Relaxed point defects in C2B5N5 (Cm)

Each is one defect in a periodic cell, named by the atoms that it adds and removes. Nearby atoms may have rearranged, and its site needn't be the most stable one. Unless it was free, the lattice is the bulk crystal's, which may come from another functional.

One interstitial C atom (B45C19N45, charge +2), loosely relaxed in r2SCAN+rVV10:
109
Lattice="-7.5829 0 4.3138 4.9492 0 8.37 2.4746 11.234 4.185" pbc="T T T"
C -0.226 0 1.384
N -0.32 2.425 1.49
C -0.473 1.212 2.075
B -0.54 3.716 2.208
C -1.081 1.165 3.43
N -0.879 3.72 3.6
N -0.8 6.223 3.608
N -4.03 2.499 3.671
C -7.446 -0.001 4.3
B 2.449 1.25 4.273
B -1.114 2.489 4.28
B 2.424 3.754 4.271
B -0.968 4.984 4.313
B 2.434 6.248 4.277
B -0.95 7.479 4.303
C -0.87 -0.001 4.352
B -4.054 1.301 4.428
B -4.247 3.76 4.366
N 2.13 1.253 5.673
N -1.222 2.438 5.719
N 2.127 3.764 5.678
N -1.243 4.962 5.722
N 2.118 6.282 5.686
N -1.229 7.476 5.721
N 2.159 8.808 5.676
N -1.25 9.977 5.71
N -4.428 1.25 5.789
N -4.538 3.756 5.773
N -4.547 6.265 5.773
C 2.002 10.022 6.26
B 1.98 -0.001 6.375
C -1.238 1.22 6.434
B 1.977 2.505 6.375
B -1.361 3.716 6.438
B 1.97 5.013 6.383
B -1.38 6.221 6.425
B 1.94 7.517 6.392
B -1.353 8.723 6.419
B -1.286 11.232 6.367
B -4.661 2.511 6.486
B -4.703 5.012 6.476
B -4.664 7.512 6.489
C 1.395 10.067 7.616
C 0.386 11.232 7.72
C -1.523 1.215 7.802
N 1.673 2.506 7.784
N -1.626 3.742 7.847
N 1.68 5.009 7.792
N -1.663 6.232 7.837
N 1.601 7.512 7.785
C -4.834 10.019 7.81
N -4.999 2.503 7.88
N -5.008 5.005 7.884
N -4.957 7.492 7.895
N -1.561 8.731 7.855
N -1.101 11.231 7.918
C -1.64 -0.001 8.487
B 1.507 1.25 8.468
B 1.529 3.753 8.488
B -1.795 4.987 8.546
B 4.904 4.985 8.462
B 1.512 6.249 8.498
B 4.897 7.478 8.457
B 1.364 8.743 8.466
B 4.923 9.982 8.459
B -1.73 2.501 8.551
B -1.778 7.47 8.551
B -5.063 8.742 8.562
B -1.582 9.928 8.614
N 1.229 1.254 9.895
N 1.253 3.755 9.906
N 4.588 4.95 9.871
N 1.238 6.269 9.907
N 4.599 7.468 9.864
N 1.256 8.792 9.904
N 4.603 9.979 9.858
N -2.001 2.455 9.969
N -2.078 4.966 9.958
N -2.069 7.474 9.958
N -1.952 9.979 9.975
C 1.474 11.232 9.967
C -2.091 1.22 10.614
B 1.128 2.508 10.605
B 1.102 5.01 10.61
B 4.441 6.22 10.568
B 1.118 7.515 10.624
B 4.45 8.727 10.56
C 1.239 10.012 10.62
B -2.195 3.72 10.673
B -2.234 6.219 10.662
B -2.189 8.719 10.672
B -2.118 11.232 10.687
C -2.362 1.213 11.995
N 0.82 4.998 12.022
N 0.854 7.487 12.032
N 4.143 8.726 11.969
C 0.953 10.015 11.987
N 4.149 11.232 11.968
N -2.489 3.74 12.08
N -2.536 6.226 12.07
N -2.526 8.729 12.065
N -2.489 11.232 12.067
B -2.593 2.49 12.746
B 0.685 6.243 12.732
B 0.748 8.729 12.735
B 3.979 9.981 12.653
C 0.547 11.231 14.085
N 0.478 8.775 14.153
C 0.386 10.01 14.8

One interstitial C atom (B45C19N45, charge -2), loosely relaxed in r2SCAN+rVV10:
109
Lattice="-7.5829 0 4.3138 4.9492 0 8.37 2.4746 11.234 4.185" pbc="T T T"
C -0.225 0.014 1.449
N -0.266 2.449 1.538
C -0.405 1.215 2.187
B -0.421 3.7 2.233
C -0.712 1.206 3.561
N -0.723 3.736 3.645
N -0.712 6.225 3.638
C -7.478 0.061 4.296
B -4.808 1.248 4.251
B 2.43 1.237 4.283
B -0.886 2.485 4.334
B -4.286 3.725 4.347
B 2.489 3.733 4.287
B -0.867 4.979 4.344
B 2.505 6.237 4.285
B -0.87 7.478 4.335
B 2.508 8.754 4.256
N 2.106 1.244 5.687
N 2.193 3.746 5.7
N 2.218 6.258 5.7
N -1.151 7.466 5.748
N 2.218 8.776 5.695
N -1.205 9.969 5.734
N -4.712 1.244 5.761
N -1.175 2.447 5.754
N -4.577 3.739 5.767
N -1.154 4.959 5.757
N -4.494 6.24 5.781
C 2.084 10.033 6.343
C -1.314 1.206 6.415
B 1.987 2.49 6.396
B 2.058 5.001 6.399
B 2.069 7.524 6.403
B -1.319 8.728 6.447
B -1.431 11.222 6.437
B -4.781 0.007 6.464
B -4.749 2.472 6.466
B -1.314 3.705 6.471
B -4.667 4.982 6.478
B -1.293 6.219 6.456
B -4.645 7.493 6.491
C 1.78 10.022 7.729
C -1.586 1.203 7.787
N 1.642 2.496 7.792
N 1.76 4.993 7.808
N 1.777 7.485 7.814
C -4.914 9.997 7.791
N -1.774 11.214 7.815
N -4.969 2.489 7.9
N -1.59 3.736 7.88
N -4.935 4.986 7.899
N -1.572 6.229 7.869
N -4.936 7.477 7.896
N -1.602 8.724 7.857
B 4.948 2.443 8.441
C 1.619 11.227 8.439
B 1.487 1.24 8.5
B 1.573 3.738 8.506
B 4.985 4.973 8.483
B 1.628 6.239 8.513
B 4.962 7.483 8.477
B 1.62 8.742 8.499
B -1.853 9.992 8.53
B 4.912 9.984 8.469
B -1.73 2.477 8.583
B -1.721 4.984 8.576
B -1.736 7.486 8.565
N 1.183 1.243 9.902
N 1.31 3.749 9.919
N 4.68 4.964 9.898
N 1.345 6.256 9.924
N 4.674 7.472 9.891
N 1.327 8.771 9.923
N -2.158 9.978 9.948
N 4.613 9.974 9.88
C 1.323 11.225 9.853
N -1.985 2.458 10.001
N -1.998 4.973 9.986
N -2.034 7.478 9.976
B 1.068 2.492 10.62
B 1.188 4.995 10.627
B 4.53 6.216 10.593
B 1.19 7.507 10.635
B 4.501 8.729 10.589
C 1.178 10.011 10.586
B 4.437 11.227 10.58
C -2.126 1.196 10.726
B -2.145 3.717 10.701
B -2.161 6.228 10.685
B -2.23 8.741 10.664
C -3.093 1.239 11.901
N 0.709 2.508 11.994
N 0.906 4.987 12.038
N 0.905 7.469 12.039
N 4.199 8.722 11.998
C 0.897 10.003 11.962
N 4.129 11.224 11.984
N -2.446 3.749 12.098
N -2.452 6.231 12.096
N -2.505 8.728 12.083
N -2.532 11.226 12.08
C -1.543 1.169 12.201
B 0.756 6.225 12.743
B 0.747 8.723 12.725
B 4.019 9.978 12.696
C 0.747 11.218 12.689
N 0.452 8.742 14.14
C 0.475 11.193 14.079
C 0.316 9.981 14.798

One interstitial C atom (B45C19N45, charge -4), loosely relaxed in r2SCAN+rVV10:
109
Lattice="-7.5829 0 4.3138 4.9492 0 8.37 2.4746 11.234 4.185" pbc="T T T"
N 0.613 2.481 1.716
C -0.384 1.305 2.037
B -3.801 0.021 2.279
C -0.711 1.209 3.522
N -0.958 3.705 3.546
N -0.852 6.219 3.587
C -0.797 0.018 4.207
B -1.041 4.935 4.247
B 2.385 1.259 4.306
B -0.995 2.473 4.269
B 2.283 3.72 4.257
B 2.4 6.221 4.256
B -0.885 7.475 4.312
B -4.434 1.237 4.374
C -1.122 0.002 5.647
C 2.424 11.191 5.611
N 2.274 1.257 5.749
N -1.261 2.439 5.713
N -4.839 3.762 5.725
N 2.062 3.757 5.685
N -1.296 4.947 5.695
N 2.122 6.258 5.671
N -1.168 7.465 5.734
N 2.302 8.759 5.682
N -4.778 1.229 5.755
N -4.582 6.249 5.755
N -1.05 9.983 5.781
C 2.212 10.024 6.333
C -1.325 1.209 6.378
B -5.431 2.479 6.369
B 2.007 2.504 6.442
B -1.437 3.698 6.418
B -4.859 4.979 6.436
B 1.917 5.001 6.375
B -1.383 6.206 6.41
B 2.051 7.512 6.39
B -1.268 8.737 6.447
B -4.793 0.009 6.478
B 2.258 0.022 6.518
B -4.65 7.494 6.472
C 1.875 10.009 7.726
C -1.592 1.197 7.766
N 1.707 2.533 7.82
N -1.709 3.732 7.833
N 1.57 5.013 7.772
N -1.674 6.22 7.831
N 1.74 7.485 7.791
C -4.753 9.98 7.813
N -5.221 2.486 7.888
N -5.145 4.986 7.858
N -4.933 7.46 7.88
N -1.611 8.721 7.855
N -1.675 11.223 7.868
N 2.192 0.034 7.951
B 4.825 4.96 8.432
B -1.792 2.477 8.542
B 1.446 3.747 8.485
B -1.842 4.973 8.54
B 1.498 6.251 8.481
B -1.785 7.478 8.544
B 4.908 7.477 8.465
B 1.653 8.761 8.473
B 4.938 9.997 8.5
C -4.867 11.185 8.517
B 4.915 2.434 8.583
B -4.987 8.715 8.579
B -1.785 9.984 8.565
B 2.206 1.44 8.798
C 3.592 2.128 9.479
N 4.447 4.932 9.809
N 1.079 3.757 9.891
N -2.123 4.957 9.95
N 1.198 6.264 9.893
N 4.623 7.46 9.876
N 1.332 8.775 9.905
N 4.751 9.986 9.936
N 1.216 1.251 9.963
N -2.041 2.436 9.958
N -2.072 7.472 9.96
N -2.06 9.972 9.981
B 4.285 3.497 10.399
B 4.385 6.169 10.534
C -2.085 1.192 10.648
B 0.968 2.483 10.622
B 0.997 4.995 10.59
B 1.128 7.516 10.606
B 4.572 8.727 10.608
C 1.221 10.02 10.558
B -2.243 3.693 10.692
B -2.254 6.216 10.655
B -2.207 8.733 10.68
C 0.954 10.013 11.949
C -2.28 1.183 12.026
N 0.612 2.497 12.018
N 0.712 4.994 12.005
N 0.853 7.478 12.016
N 4.319 8.737 12.026
N -2.542 3.727 12.066
N -2.562 6.232 12.056
N -2.491 8.731 12.096
N -2.56 11.231 12.096
B 0.465 3.741 12.719
B 0.64 6.23 12.712
B 0.776 8.729 12.711
C 0.795 11.222 12.65
B 4.309 10.031 12.757
N 0.512 8.75 14.132
C 0.538 11.21 14.081
C 0.425 9.993 14.796

One interstitial C atom (B45C19N45, charge +1, atomic moments summing to 0.6 μB), loosely relaxed in r2SCAN+rVV10:
109
Lattice="-7.5829 0 4.3138 4.9492 0 8.37 2.4746 11.234 4.185" pbc="T T T"
N -0.31 2.459 1.489
C -0.439 1.206 2.092
B -0.53 3.712 2.197
C -1.096 1.161 3.425
N -0.882 3.715 3.6
N -0.798 6.222 3.607
N -4.028 2.499 3.666
C -7.428 -0.001 4.315
C -0.875 -0.001 4.342
B 2.441 1.248 4.267
B -1.128 2.479 4.276
B 2.424 3.749 4.266
B -0.966 4.976 4.307
B 2.438 6.242 4.277
B -0.946 7.478 4.301
B 2.518 8.733 4.27
B -4.061 1.296 4.422
B -4.244 3.757 4.362
C 2.28 11.232 5.592
N 2.119 1.252 5.668
N -1.238 2.439 5.723
N 2.125 3.758 5.674
N -1.244 4.96 5.719
N 2.119 6.268 5.683
N -1.228 7.473 5.718
N 2.165 8.773 5.673
N -1.243 9.975 5.711
N -4.436 1.249 5.784
N -4.534 3.754 5.769
N -4.541 6.261 5.773
C 2.036 10.024 6.278
B 1.972 -0.001 6.373
C -1.258 1.215 6.432
B 1.971 2.503 6.372
B -1.366 3.715 6.439
B 1.97 5.009 6.381
B -1.378 6.219 6.423
B 1.946 7.52 6.382
B -1.346 8.722 6.417
B -1.255 11.233 6.374
B -4.668 2.508 6.479
B -4.7 5.008 6.475
B -4.659 7.508 6.495
C 1.381 10.071 7.611
C 0.369 11.233 7.702
C -1.533 1.22 7.804
N 1.667 2.504 7.781
N 1.679 5.009 7.792
N -1.66 6.232 7.835
N 1.597 7.515 7.786
C -4.825 10.013 7.823
N -5 2.499 7.875
N -1.625 3.74 7.851
N -5.003 4.998 7.881
N -4.95 7.483 7.896
N -1.56 8.732 7.851
N -1.115 11.232 7.922
C -1.645 -0.001 8.486
B 1.511 1.25 8.471
B 4.992 2.499 8.457
B 1.53 3.753 8.486
B -1.791 4.988 8.546
B 4.911 4.99 8.461
B 1.511 6.255 8.493
B -1.776 7.474 8.547
B 4.898 7.483 8.452
B 1.351 8.752 8.462
B 4.915 9.983 8.453
B -1.732 2.501 8.562
B -1.589 9.934 8.607
N 1.235 1.255 9.896
N 1.25 3.758 9.904
N 4.594 4.963 9.867
N 1.236 6.27 9.906
N 4.598 7.473 9.86
N 1.241 8.792 9.907
N 4.593 9.979 9.854
N -1.998 2.457 9.98
N -2.072 4.969 9.957
N -2.065 7.477 9.954
N -1.963 9.981 9.97
C 1.447 11.232 9.955
C -2.087 1.215 10.627
B 1.134 2.509 10.601
B 1.103 5.012 10.609
B 4.444 6.223 10.566
B 1.113 7.517 10.625
B 4.444 8.729 10.558
C 1.219 10.016 10.619
B -2.189 3.724 10.68
B -2.23 6.223 10.66
B -2.196 8.723 10.665
B -2.132 11.232 10.682
C -2.351 1.219 12.007
N 0.822 4.999 12.021
N 0.854 7.49 12.037
N 4.139 8.727 11.967
C 0.944 10.012 11.99
N 4.147 11.232 11.967
N -2.478 3.748 12.082
N -2.53 6.234 12.066
N -2.526 8.732 12.061
N -2.49 11.232 12.065
B 0.689 6.244 12.732
B 0.746 8.731 12.747
B 3.984 9.982 12.657
C 0.55 11.232 14.088
N 0.479 8.774 14.164
C 0.389 10.017 14.812

One interstitial C atom (B45C19N45, charge -1, atomic moments summing to 0.5 μB), loosely relaxed in r2SCAN+rVV10:
109
Lattice="-7.5829 0 4.3138 4.9492 0 8.37 2.4746 11.234 4.185" pbc="T T T"
C -0.224 0.006 1.439
N -0.268 2.448 1.534
C -0.406 1.211 2.17
B -0.422 3.702 2.234
C -0.712 1.208 3.548
N -0.725 3.731 3.645
N -0.71 6.225 3.641
C -7.475 0.055 4.28
B -4.786 1.248 4.258
B 2.419 1.241 4.281
B -0.889 2.483 4.33
B -4.289 3.726 4.35
B 2.48 3.735 4.29
B -0.868 4.977 4.343
B 2.501 6.232 4.293
B -0.864 7.477 4.34
B 2.505 8.734 4.272
N 2.101 1.244 5.686
N 2.185 3.748 5.702
N 2.215 6.259 5.704
N 2.216 8.776 5.694
N -1.194 9.971 5.74
N -4.719 1.244 5.763
N -1.18 2.445 5.752
N -4.585 3.744 5.769
N -1.156 4.957 5.757
N -4.497 6.246 5.786
N -1.146 7.467 5.753
C 2.083 10.034 6.337
C -1.316 1.203 6.397
B 1.981 2.491 6.396
B 2.054 4.999 6.405
B 2.065 7.515 6.411
B -1.41 11.224 6.443
B -4.784 0.006 6.465
B -4.76 2.478 6.466
B -1.318 3.707 6.47
B -4.673 4.984 6.481
B -1.293 6.218 6.458
B -4.647 7.491 6.493
B -1.312 8.728 6.451
C 1.779 10.018 7.724
C -1.589 1.205 7.778
N 1.642 2.496 7.794
N 1.758 4.994 7.813
N 1.774 7.485 7.818
C -4.91 10.003 7.785
N -1.758 11.216 7.822
N -4.981 2.492 7.898
N -1.594 3.733 7.88
N -4.941 4.988 7.902
N -1.573 6.228 7.87
N -4.937 7.48 7.902
N -1.598 8.725 7.861
B 4.939 2.451 8.44
C 1.619 11.228 8.416
B 1.494 1.242 8.504
B 1.573 3.739 8.51
B 4.985 4.976 8.486
B 1.625 6.237 8.519
B 4.961 7.482 8.481
B 1.618 8.738 8.5
B -1.835 9.992 8.538
B 4.909 9.984 8.47
B -1.733 2.482 8.582
B -1.723 4.984 8.577
B -1.733 7.484 8.568
C 1.32 11.222 9.843
N 1.19 1.243 9.906
N 1.31 3.751 9.923
N 4.68 4.962 9.899
N 1.343 6.258 9.93
N 4.673 7.47 9.895
N 1.325 8.774 9.924
N 4.615 9.975 9.883
N -1.984 2.459 9.999
N -1.999 4.97 9.987
N -2.033 7.475 9.978
N -2.156 9.975 9.951
B 1.073 2.495 10.623
B 1.186 4.995 10.633
B 4.53 6.214 10.597
B 1.188 7.505 10.638
B 4.501 8.727 10.59
C 1.177 10.012 10.576
B 4.437 11.229 10.581
C -2.121 1.198 10.707
B -2.146 3.721 10.705
B -2.161 6.226 10.689
B -2.229 8.736 10.668
C -3.081 1.243 11.891
N 0.713 2.506 11.999
N 0.903 4.989 12.044
N 0.904 7.473 12.044
N 4.213 8.723 12.002
C 0.896 10.005 11.96
N 4.136 11.225 11.988
N -2.447 3.748 12.1
N -2.451 6.232 12.099
N -2.505 8.728 12.085
N -2.535 11.226 12.081
C -1.534 1.17 12.179
B 0.754 6.225 12.746
B 0.745 8.718 12.728
B 4.03 9.979 12.7
C 0.749 11.222 12.657
N 0.451 8.743 14.141
C 0.471 11.194 14.073
C 0.317 9.979 14.787

One interstitial C atom (B45C19N45, charge -3, atomic moments summing to 0.6 μB), loosely relaxed in r2SCAN+rVV10:
109
Lattice="-7.5829 0 4.3138 4.9492 0 8.37 2.4746 11.234 4.185" pbc="T T T"
N 0.726 2.465 1.713
C -0.34 1.329 2.104
B -0.449 3.586 2.156
C -0.615 1.222 3.576
N -0.696 3.731 3.649
N -0.752 6.223 3.623
C -0.774 0.02 4.23
B 2.363 3.716 4.25
B 2.378 1.25 4.261
B -0.84 2.49 4.338
B -0.885 4.954 4.316
B 2.439 6.218 4.263
B -0.894 7.464 4.319
B -4.348 1.233 4.356
C 2.317 11.218 5.61
C -1.109 0.001 5.664
N -4.676 1.22 5.735
N 2.143 1.24 5.693
N 2.121 3.744 5.681
N -4.73 3.754 5.722
N -1.218 4.954 5.737
N 2.159 6.252 5.681
N -1.186 7.462 5.736
N 2.244 8.769 5.686
N -1.214 9.967 5.729
N -1.188 2.444 5.754
N -4.526 6.249 5.764
C 2.143 10.036 6.335
C -1.31 1.208 6.397
B -5.29 2.469 6.355
B 1.939 2.489 6.381
B -4.776 4.975 6.441
B 1.979 4.992 6.38
B -1.36 6.207 6.433
B 2.048 7.511 6.397
B -1.333 8.72 6.435
B -1.41 11.224 6.425
B -4.738 0.001 6.459
B -1.386 3.706 6.451
B -4.65 7.494 6.482
C 1.843 10.011 7.731
C -1.619 1.2 7.776
N 1.543 2.487 7.762
N 1.65 4.987 7.784
N -1.663 6.222 7.846
N 1.751 7.478 7.801
N -1.619 8.716 7.847
C -4.868 9.994 7.809
N -1.644 11.215 7.841
N -5.132 2.484 7.872
N -1.703 3.733 7.852
N -5.057 4.982 7.865
N -4.945 7.466 7.888
B 1.47 1.244 8.492
B 1.44 3.732 8.479
B 4.925 4.978 8.473
B 1.551 6.237 8.49
B -1.779 7.475 8.55
B 4.94 7.48 8.469
B 1.644 8.756 8.482
B 4.91 9.986 8.459
C -5.004 11.207 8.51
B -1.828 2.48 8.551
B 4.927 2.477 8.591
B -1.836 4.976 8.553
B -5.052 8.725 8.581
B -1.766 9.975 8.552
C 3.761 2.392 9.721
N 1.106 1.229 9.88
N 1.088 3.75 9.874
N 4.644 4.963 9.874
N 1.25 6.257 9.9
N 4.651 7.469 9.881
N 1.339 8.773 9.918
N 4.641 9.974 9.88
N -2.091 2.444 9.965
N -2.114 4.96 9.962
N -2.055 7.468 9.963
N -2.032 9.966 9.965
C -2.173 1.203 10.647
B 0.994 2.487 10.589
B 1.053 4.994 10.594
B 4.501 6.191 10.573
B 1.158 7.512 10.619
B 4.503 8.724 10.58
C 1.21 10.019 10.568
B 4.479 11.229 10.583
B -2.244 3.705 10.704
B -2.23 6.217 10.667
B -2.187 8.727 10.669
C -2.407 1.203 12.022
N 0.717 2.488 11.996
N 0.807 4.987 12.011
N 0.881 7.479 12.03
N 4.209 8.72 11.994
C 0.919 10.013 11.955
N 4.164 11.226 11.99
N -2.499 3.743 12.091
N -2.508 6.237 12.074
N -2.482 8.726 12.08
N -2.558 11.222 12.065
B 0.574 3.733 12.716
B 0.703 6.227 12.723
B 0.756 8.731 12.721
B 4.035 9.976 12.691
C 0.744 11.223 12.655
N 0.473 8.756 14.141
C 0.462 11.219 14.082
C 0.342 10.002 14.796

One interstitial N atom (B45C18N46, charge +1), loosely relaxed in r2SCAN+rVV10:
109
Lattice="-7.5829 0 4.3138 4.9492 0 8.37 2.4746 11.234 4.185" pbc="T T T"
N -0.395 2.409 1.472
C -0.534 1.135 1.983
B -0.464 3.699 2.254
C -1.138 1.078 3.295
N -2.033 2.008 3.496
N -0.572 3.781 3.701
N -0.58 6.254 3.674
B -4.512 1.244 4.323
B 2.413 1.24 4.283
B 2.466 3.733 4.287
B 2.518 6.223 4.293
B -1.204 2.715 4.422
B -0.679 5.03 4.4
B -0.791 7.501 4.365
C 2.199 11.185 5.516
C -1.175 0.011 5.625
N 2.124 1.243 5.692
N 2.204 3.744 5.704
N 2.243 6.251 5.709
N 2.221 8.766 5.696
N -1.259 9.981 5.735
N -4.711 1.244 5.753
N -1.08 2.479 5.82
N -4.65 3.745 5.758
N -0.984 4.988 5.81
N -4.529 6.249 5.778
N -1.082 7.488 5.777
C 2.058 9.98 6.304
C -1.305 1.228 6.388
B 2.002 2.491 6.399
B 2.076 4.989 6.413
B 2.089 7.483 6.426
B -4.792 2.49 6.465
B -1.167 3.749 6.534
B -4.701 4.991 6.478
B -1.202 6.243 6.494
B -4.65 7.492 6.489
B -1.33 8.739 6.459
C 1.815 10.004 7.719
C -1.594 1.21 7.759
N 1.681 2.494 7.803
N 1.772 4.987 7.82
N 1.805 7.477 7.827
C -4.914 9.984 7.766
N -1.822 11.228 7.822
N -5.018 2.489 7.888
N -1.526 3.754 7.91
N -4.944 4.985 7.9
N -1.538 6.242 7.894
N -4.918 7.474 7.902
N -1.64 8.735 7.866
B 4.873 2.475 8.421
C 1.579 11.202 8.398
B 1.463 1.246 8.499
B 1.554 3.736 8.515
B 4.902 4.974 8.482
B 1.627 6.225 8.526
B 4.94 7.477 8.487
B 1.656 8.723 8.508
B -1.876 9.986 8.548
B 4.907 9.98 8.478
B -1.746 2.496 8.551
B -1.707 5.003 8.599
B -1.744 7.491 8.582
B -5.065 8.721 8.566
N 1.078 1.241 9.883
N -2.098 2.446 9.95
N 1.207 3.745 9.911
N 4.645 4.941 9.907
N 1.309 6.253 9.927
N 4.679 7.468 9.904
N 1.327 8.777 9.918
N 4.625 9.975 9.889
N -2.058 4.966 9.99
N -2.056 7.475 9.989
N -2.148 9.976 9.964
C 1.173 10.012 10.547
C -2.229 1.202 10.569
B 0.961 2.49 10.602
B 1.092 4.99 10.616
B 4.565 6.219 10.617
B 1.166 7.496 10.636
B 4.519 8.729 10.603
B 4.453 11.229 10.587
B -2.244 3.713 10.679
B -2.209 6.223 10.692
B -2.231 8.73 10.682
B -2.31 11.23 10.659
C -2.523 1.194 11.947
C 0.888 10.005 11.929
N 0.468 2.496 11.97
N 0.767 4.983 12.021
N 0.875 7.475 12.036
N 4.239 8.739 12.016
N 4.132 11.233 11.989
N -2.561 3.73 12.079
N -2.512 6.221 12.101
N -2.512 8.725 12.095
N -2.559 11.226 12.078
C 0.722 11.217 12.61
B 0.499 3.734 12.699
B 0.691 6.224 12.734
B 0.733 8.723 12.71
B 4.011 9.99 12.7
C 0.424 11.221 14.028
N 0.442 8.76 14.132
C 0.3 9.993 14.753
B 3.434 11.231 14.784
C -0.132 11.194 16.791

One interstitial N atom (B45C18N46, charge +3), loosely relaxed in r2SCAN+rVV10:
109
Lattice="-7.5829 0 4.3138 4.9492 0 8.37 2.4746 11.234 4.185" pbc="T T T"
N -0.343 2.452 1.504
C -0.49 1.225 2.139
B -0.459 3.732 2.233
N -5.619 0.003 3.335
C -0.739 1.221 3.523
N -0.734 3.741 3.637
N -0.724 6.233 3.637
N -4.039 2.507 3.684
C -0.88 0.001 4.213
B 2.4 1.251 4.277
B -0.882 2.503 4.319
B 2.455 3.753 4.292
B -0.872 4.994 4.34
B 2.475 6.235 4.303
B -0.879 7.483 4.331
B 2.453 8.718 4.282
B -4.212 1.317 4.427
B -4.201 3.766 4.391
C 2.089 11.231 5.583
N 2.105 1.25 5.685
N -1.177 2.453 5.739
N 2.166 3.756 5.699
N -1.16 4.968 5.749
N 2.193 6.264 5.709
N -1.158 7.475 5.749
N 2.165 8.781 5.693
N -1.182 9.974 5.736
N -4.52 1.254 5.801
N -4.501 3.759 5.796
N -4.533 6.271 5.792
C 2.001 10.006 6.331
C -1.324 1.225 6.366
B 1.984 2.504 6.39
B 2.032 5.003 6.41
B 2.035 7.501 6.421
B -1.3 8.718 6.446
B -1.309 11.232 6.371
B -4.67 2.516 6.506
B -1.327 3.727 6.455
B -4.666 5.009 6.5
B -1.301 6.222 6.456
B -4.712 7.501 6.499
C -1.651 1.22 7.737
C 1.747 10.013 7.714
N 1.709 2.5 7.804
N 1.746 4.997 7.82
N 1.753 7.486 7.823
N -1.716 11.23 7.837
N -4.99 2.503 7.901
N -1.64 3.737 7.857
N -4.959 5.002 7.905
N -1.584 6.226 7.869
N -4.965 7.492 7.908
N -1.56 8.722 7.871
C -1.827 0.001 8.411
C 4.781 0.002 8.353
B 1.544 1.253 8.492
B -1.829 2.5 8.517
B 4.878 2.513 8.458
B 1.584 3.748 8.514
B 4.936 4.997 8.483
B 1.605 6.236 8.527
B 4.94 7.48 8.48
B 1.607 8.727 8.502
B 4.883 9.98 8.465
B -1.768 4.988 8.565
B -1.716 7.465 8.579
B -1.73 9.912 8.615
C 1.311 11.228 9.819
N 1.284 1.255 9.918
N -2.169 2.444 9.945
N 1.308 3.756 9.932
N 4.656 4.966 9.891
N 1.316 6.266 9.936
N 4.652 7.474 9.888
N 1.307 8.778 9.921
N 4.59 9.98 9.874
N -2.069 4.96 9.974
N -2.014 7.47 9.984
N -2.033 9.975 9.99
C -2.345 1.236 10.545
B 1.168 2.512 10.629
B 1.168 5.01 10.639
B 4.509 6.227 10.596
B 1.155 7.507 10.642
B 4.473 8.726 10.579
C 1.157 10.002 10.557
B 4.42 11.233 10.569
B -2.262 3.733 10.68
B -2.191 6.221 10.686
B -2.182 8.714 10.695
B -2.222 11.232 10.688
C 0.834 10.013 11.928
C -2.603 1.214 11.964
N 0.846 7.492 12.046
N 4.198 8.731 11.993
N 4.147 11.232 11.984
N -2.526 3.739 12.088
N 0.881 5.004 12.051
N -2.483 6.231 12.092
N -2.503 8.728 12.089
N -2.561 11.232 12.074
B 0.661 8.732 12.704
B 4.027 9.979 12.679
B 0.71 6.242 12.752
C 0.291 11.232 13.989
N 0.33 8.789 14.135
C 0.153 9.997 14.735
C -0.076 10.022 16.159

One interstitial N atom (B45C18N46, charge -1), loosely relaxed in r2SCAN+rVV10:
109
Lattice="-7.5829 0 4.3138 4.9492 0 8.37 2.4746 11.234 4.185" pbc="T T T"
N -0.401 2.449 1.464
C -0.56 1.184 2.046
B -0.44 3.723 2.221
C -1.213 1.117 3.309
N -2.289 2.009 3.525
N -4.319 0.006 3.624
N -0.597 3.778 3.642
N -0.583 6.254 3.646
B -4.538 1.28 4.303
B 2.355 1.253 4.272
B -1.291 2.67 4.287
B 2.44 3.742 4.288
B 2.519 6.234 4.296
B -0.815 7.496 4.338
B -0.706 5.009 4.353
C -1.301 0.013 5.587
C 2.215 11.211 5.562
N -4.778 1.258 5.736
N 2.094 1.253 5.689
N -1.173 2.474 5.747
N 2.214 3.75 5.713
N 2.264 6.255 5.716
N -1.122 7.483 5.747
N 2.253 8.764 5.688
N -1.294 9.974 5.714
N -4.715 3.762 5.751
N -1.022 4.981 5.766
N -4.543 6.262 5.774
C -1.387 1.234 6.338
C 2.091 10.011 6.312
B 1.944 0.004 6.394
B 2.028 2.497 6.421
B 2.114 4.995 6.432
B 2.126 7.507 6.422
B -1.366 8.737 6.432
B -4.846 0.011 6.452
B -4.859 2.504 6.45
B -1.214 3.729 6.477
B -4.735 5.002 6.473
B -1.223 6.233 6.46
B -4.659 7.508 6.485
C -1.625 1.219 7.739
C 1.833 10.025 7.706
N 1.651 0 7.799
N 1.808 2.497 7.842
N 1.86 7.49 7.834
N -1.667 8.741 7.842
N -5.09 0.006 7.876
N -5.073 2.501 7.88
N -1.52 3.753 7.878
N -4.96 4.993 7.9
N 1.87 4.987 7.854
N -1.534 6.245 7.869
N -4.918 7.481 7.9
C 1.44 11.216 8.334
C -1.77 0.004 8.415
B 4.88 2.493 8.424
B 1.571 1.246 8.543
B -1.735 2.496 8.536
B 4.957 4.993 8.467
B 1.718 6.236 8.544
B 4.963 7.494 8.468
B 1.684 8.748 8.504
B -1.909 10.005 8.522
B 4.865 9.994 8.455
B 1.756 3.73 8.598
B -1.676 4.999 8.575
B -1.744 7.499 8.557
B -5.059 8.734 8.577
C -2.052 0.001 9.851
N 1.291 1.23 9.932
N -2.073 2.454 9.944
N 4.709 4.973 9.883
N 1.411 6.258 9.948
N 4.698 7.486 9.884
N 1.309 8.782 9.905
N -2.187 9.989 9.941
N 4.584 9.986 9.869
N 1.597 3.735 10.023
N -1.997 4.974 9.977
N -2.037 7.486 9.969
C 1.113 10.031 10.524
B 1.014 0.002 10.599
C -2.218 1.214 10.577
B 4.593 6.232 10.592
B 1.195 7.509 10.634
B 4.499 8.74 10.581
B -2.187 3.718 10.673
B 1.29 4.979 10.66
B -2.161 6.234 10.675
B -2.245 8.746 10.657
B 1.48 2.423 10.846
C 0.859 10.022 11.916
C -2.52 1.209 11.957
N 0.418 2.531 11.953
N 0.853 4.993 12.04
N 0.89 7.489 12.037
N 4.206 8.738 11.991
N -2.528 3.748 12.068
N -2.457 6.241 12.084
N -2.519 8.741 12.073
B 0.484 3.737 12.688
B 0.718 6.233 12.734
B 0.725 8.743 12.706
B 3.987 9.99 12.685
N 0.434 8.773 14.129
C 0.293 10.018 14.761
C 0.03 10.007 16.148
C -0.135 11.222 16.818
